Relaxed structures: Pnma P2O5(100) on Fm-3m RbI(100)

3 cells of P2O5(100) on 4 of RbI(100), with [001] along [001]; the film is strained by +3.1% and −0.2% in the plane and −1.3% along its normal. The learned potential PET-MAD placed the film on the substrate, for up to three pairs of terminations. DFT then relaxed up to 6 Å on each side of the interface, with the rest of the substrate held and the rest of the film rigid, and the same atoms of each slab alone.

The interface (20 I, 120 O, 48 P and 20 Rb atoms), relaxed in r2SCAN+rVV10:
208
Lattice="5.1726 5.1726 0 -10.3452 10.3452 0 0 0 50.4" pbc="T T F"
Rb 0.001 0.005 7.244
I -2.587 2.59 7.22
I 2.586 2.59 7.22
Rb -5.171 5.177 7.244
Rb 0.001 5.177 7.244
I -7.759 7.763 7.22
I -2.587 7.763 7.22
Rb -5.171 10.35 7.244
Rb -2.576 2.596 10.882
Rb 2.597 2.596 10.882
I -0.005 5.175 10.89
I 5.168 5.175 10.89
Rb -7.748 7.769 10.882
Rb -2.576 7.769 10.882
I -5.178 10.347 10.89
I -0.005 10.347 10.89
Rb 0 0 14.547
I -2.586 2.586 14.547
I 2.586 2.586 14.547
Rb -5.173 5.173 14.547
Rb 0 5.173 14.547
I -7.759 7.759 14.547
I -2.586 7.759 14.547
Rb -5.173 10.345 14.547
I -0.071 5.109 18.176
Rb 2.527 7.684 18.197
I -10.333 10.348 18.19
I -5.222 10.267 18.18
Rb -7.747 12.934 18.195
Rb -2.649 12.867 18.202
I -5.147 5.191 18.3
Rb -2.559 7.776 18.278
Rb -0.205 4.987 21.754
I 2.413 7.498 21.815
Rb -5.338 10.145 21.761
Rb -10.297 10.389 21.841
I -2.826 12.767 21.828
I -7.662 13.024 21.827
Rb -5.095 5.244 21.993
I -2.49 7.845 22.059
O -2.222 4.77 24.242
O -5.519 8.061 24.252
O -9.226 11.411 24.372
P 1.602 1.607 25.613
P -1.812 5.144 25.57
P -5.207 8.536 25.574
O 1.399 3.163 25.839
O 0.897 7.886 25.844
O -5.493 10.082 25.803
O -2.455 11.24 25.843
O 4.408 4.411 25.862
O -0.265 4.948 25.868
O -1.986 6.674 25.921
O -7.188 11.836 25.895
O -3.685 8.458 25.99
O -2.509 4.395 26.792
O -5.952 7.837 26.798
P -6.24 11.006 26.847
O 0.944 0.948 26.912
P 0.649 4.118 26.852
P -2.765 7.596 26.932
P 1.545 8.459 26.998
P -1.874 11.877 27
P -5.344 15.337 27.042
O 1.779 5.19 27.141
O -5.117 12.086 27.135
O -1.643 8.666 27.23
O 2.34 7.469 27.94
O -0.014 3.473 27.962
O 4.025 5.75 28.025
O -3.435 6.91 28.014
O 0.624 9.238 28.021
O -6.872 10.332 27.958
O -1.081 10.947 28.004
O -2.857 12.657 27.962
O -4.569 14.349 28
P 2.498 5.952 28.319
P -4.378 12.825 28.315
P -0.894 9.433 28.375
O -0.429 6.455 28.731
O -3.86 9.889 28.733
O -7.32 13.342 28.73
O 2.141 5.629 29.693
O -4.711 12.475 29.689
O -1.222 9.11 29.756
P -0.76 6.13 30.111
P -4.208 9.579 30.112
P -7.657 13.026 30.11
O 1.166 2.88 30.446
O -3.385 3.46 30.448
O -2.282 6.328 30.446
O -6.833 6.908 30.448
O -5.73 9.777 30.446
O -10.281 10.357 30.448
O -0.598 4.615 30.489
O -4.046 8.064 30.489
O -7.494 11.512 30.489
O 0.002 6.893 31.26
O -3.447 10.341 31.26
O -6.895 13.789 31.26
P 0.238 3.674 31.436
P -3.21 7.122 31.436
P -6.659 10.57 31.436
P 1.108 7.989 31.54
P -2.341 11.437 31.54
P -5.789 14.886 31.54
O -0.866 2.576 31.716
O -4.314 6.025 31.716
O -7.763 9.473 31.716
O 0.923 4.32 32.522
O 3.725 5.477 32.496
O 2.034 7.189 32.527
O -2.525 7.769 32.522
O 0.277 8.925 32.496
O -1.415 10.638 32.527
O -5.973 11.217 32.522
O -3.171 12.374 32.496
O -4.863 14.086 32.527
P -1.619 1.815 32.864
P -5.067 5.264 32.864
P -8.516 8.712 32.864
O -2.096 4.786 33.208
O -5.545 8.235 33.208
O -8.993 11.683 33.208
O -1.273 2.144 34.239
O -4.721 5.593 34.239
O -8.17 9.041 34.239
P -1.744 5.103 34.583
P -5.193 8.551 34.583
P -8.641 12 34.583
O -0.226 4.895 34.918
O 0.882 7.772 34.916
O -3.675 8.343 34.918
O -2.566 11.22 34.916
O -7.123 11.792 34.918
O -6.014 14.669 34.916
O 1.541 3.165 34.958
O -1.908 6.614 34.958
O -5.356 10.062 34.958
O -2.503 4.347 35.73
O -5.952 7.795 35.73
O -9.4 11.244 35.73
P 0.7 4.099 35.908
P -2.748 7.548 35.908
P -6.196 10.996 35.908
P 1.567 8.42 36.003
P -1.882 11.868 36.003
P -5.33 15.317 36.003
O 1.803 5.2 36.181
O -1.645 8.649 36.181
O -5.093 12.097 36.181
O 2.407 7.481 36.949
O -1.041 10.929 36.949
O -4.49 14.377 36.949
O 0.015 3.452 36.995
O 4.088 5.763 36.995
O -3.433 6.9 36.995
O 0.64 9.211 36.995
O -6.882 10.349 36.995
O -2.809 12.659 36.995
P 2.567 5.965 37.326
P -0.882 9.414 37.326
P -4.33 12.862 37.326
O -0.421 6.469 37.745
O -3.869 9.917 37.745
O -7.317 13.366 37.745
O 2.222 5.65 38.704
O -1.226 9.098 38.704
O -4.674 12.546 38.704
P -0.74 6.122 39.12
P -4.188 9.57 39.12
P -7.637 13.018 39.12
O -0.549 4.6 39.447
O -3.997 8.049 39.447
O -7.446 11.497 39.447
O 1.192 2.855 39.49
O -3.403 3.46 39.471
O -2.256 6.304 39.49
O -6.852 6.909 39.471
O -5.704 9.752 39.49
O -10.3 10.357 39.471
O 0.032 6.845 40.286
O -3.416 10.293 40.286
O -6.865 13.742 40.286
P 0.213 3.644 40.449
P -3.235 7.093 40.449
P -6.684 10.541 40.449
O -0.911 2.538 40.63
P 4.533 4.544 40.57
O -4.359 5.987 40.63
P 1.084 7.992 40.57
O -7.807 9.435 40.63
P -2.364 11.441 40.57
O 3.64 5.471 41.484
O 0.192 8.92 41.484
O -3.257 12.368 41.484
O 0.788 4.249 41.626
O 2.015 7.281 41.637
O -2.66 7.697 41.626
O -1.434 10.73 41.637
O -6.108 11.146 41.626
O -4.882 14.178 41.637
P -1.612 1.835 41.877
P -5.06 5.283 41.877
P -8.509 8.732 41.877
O -1.123 2.167 43.187
O -4.571 5.616 43.187
O -8.019 9.064 43.187

The strained slab of Pnma P2O5(100) alone (120 O and 48 P atoms), relaxed in r2SCAN+rVV10:
168
Lattice="5.1726 5.1726 0 -10.3452 10.3452 0 0 0 32" pbc="T T F"
O -2.147 4.628 6.535
O -5.595 8.077 6.535
O -9.044 11.525 6.536
P 1.637 1.664 7.846
P -1.812 5.112 7.846
P -5.26 8.56 7.846
O 1.352 3.207 8.09
O 4.388 4.402 8.115
O -2.096 6.655 8.09
O 0.94 7.851 8.115
O -5.545 10.103 8.09
O -2.509 11.299 8.115
O -0.277 5.036 8.242
O -3.725 8.484 8.242
O -7.174 11.932 8.242
O 0.929 0.952 9.089
O -2.519 4.401 9.089
O -5.968 7.849 9.089
P 0.646 4.14 9.154
P -2.802 7.589 9.153
P -6.25 11.037 9.153
P 1.554 8.445 9.278
P -1.894 11.893 9.277
P -5.342 15.341 9.278
O 1.802 5.183 9.443
O -1.646 8.631 9.443
O -5.095 12.079 9.443
O 2.351 7.471 10.235
O -1.097 10.919 10.235
O -4.546 14.368 10.235
O 0.003 3.459 10.255
O 4.05 5.76 10.28
O -3.444 6.907 10.254
O 0.601 9.209 10.28
O -6.893 10.355 10.254
O -2.847 12.657 10.28
P 2.527 5.954 10.607
P -0.921 9.403 10.607
P -4.37 12.851 10.607
O -0.427 6.436 11.011
O -3.875 9.885 11.011
O -7.324 13.334 11.011
O 2.182 5.631 11.984
O -1.266 9.079 11.984
O -4.714 12.527 11.984
P -0.767 6.116 12.39
P -4.215 9.565 12.39
P -7.664 13.013 12.39
O 1.159 2.866 12.725
O -3.392 3.446 12.726
O -2.289 6.314 12.725
O -6.84 6.894 12.726
O -5.738 9.763 12.725
O -10.289 10.343 12.726
O -0.605 4.601 12.768
O -4.053 8.05 12.768
O -7.502 11.498 12.768
O -0.006 6.879 13.539
O -3.454 10.327 13.539
O -6.902 13.775 13.539
P 0.231 3.66 13.715
P -3.217 7.108 13.715
P -6.666 10.557 13.715
P 1.101 7.975 13.819
P -2.348 11.423 13.819
P -5.796 14.872 13.819
O -0.873 2.563 13.995
O -4.322 6.011 13.995
O -7.77 9.459 13.995
O 0.916 4.306 14.8
O 3.718 5.463 14.774
O 2.027 7.175 14.805
O -2.532 7.755 14.8
O 0.27 8.911 14.774
O -1.422 10.624 14.805
O -5.981 11.203 14.8
O -3.179 12.36 14.774
O -4.87 14.072 14.805
P -1.626 1.802 15.143
P -5.075 5.25 15.143
P -8.523 8.698 15.143
O -2.104 4.772 15.486
O -5.552 8.221 15.486
O -9.001 11.669 15.486
O -1.28 2.13 16.517
O -4.729 5.579 16.517
O -8.177 9.027 16.517
P -1.752 5.089 16.861
P -5.2 8.537 16.861
P -8.648 11.986 16.861
O 1.533 3.151 17.236
O -0.234 4.881 17.196
O -1.915 6.6 17.236
O 0.875 7.758 17.195
O -3.682 8.329 17.196
O -5.363 10.048 17.236
O -2.573 11.206 17.195
O -7.13 11.778 17.196
O -6.022 14.655 17.195
O -2.511 4.333 18.009
O -5.959 7.781 18.009
O -9.407 11.23 18.009
P 0.693 4.085 18.186
P -2.755 7.534 18.186
P -6.204 10.982 18.186
P 1.559 8.406 18.281
P -1.889 11.854 18.281
P -5.337 15.303 18.281
O 1.796 5.186 18.46
O -1.652 8.635 18.46
O -5.101 12.083 18.46
O 2.4 7.467 19.227
O -1.049 10.915 19.227
O -4.497 14.363 19.227
O 0.008 3.438 19.274
O 4.081 5.749 19.273
O -3.441 6.886 19.274
O 0.632 9.197 19.273
O -6.889 10.335 19.274
O -2.816 12.645 19.273
P 2.559 5.951 19.605
P -0.889 9.4 19.605
P -4.337 12.848 19.605
O -0.428 6.455 20.023
O -3.876 9.903 20.023
O -7.325 13.352 20.023
O 2.215 5.636 20.983
O -1.233 9.084 20.983
O -4.682 12.533 20.983
P -0.747 6.108 21.399
P -4.196 9.556 21.399
P -7.644 13.005 21.399
O -3.411 3.446 21.75
O -0.556 4.586 21.726
O -6.859 6.895 21.75
O -4.005 8.035 21.726
O -10.307 10.343 21.75
O -7.453 11.483 21.726
O 1.185 2.841 21.769
O -2.263 6.29 21.769
O -5.712 9.738 21.769
O 0.025 6.831 22.564
O -3.424 10.279 22.564
O -6.872 13.728 22.564
P 0.206 3.63 22.728
P -3.243 7.079 22.728
P -6.691 10.527 22.728
P 4.525 4.53 22.849
P 1.077 7.978 22.849
P -2.371 11.427 22.849
O -0.918 2.525 22.908
O -4.366 5.973 22.908
O -7.815 9.421 22.908
O 3.633 5.457 23.762
O 0.185 8.906 23.762
O -3.264 12.354 23.762
O 0.781 4.235 23.904
O 2.008 7.268 23.916
O -2.667 7.684 23.904
O -1.441 10.716 23.916
O -6.116 11.132 23.904
O -4.889 14.164 23.916
P -1.619 1.821 24.155
P -5.068 5.269 24.155
P -8.516 8.718 24.155
O -1.13 2.153 25.466
O -4.578 5.602 25.466
O -8.027 9.05 25.466
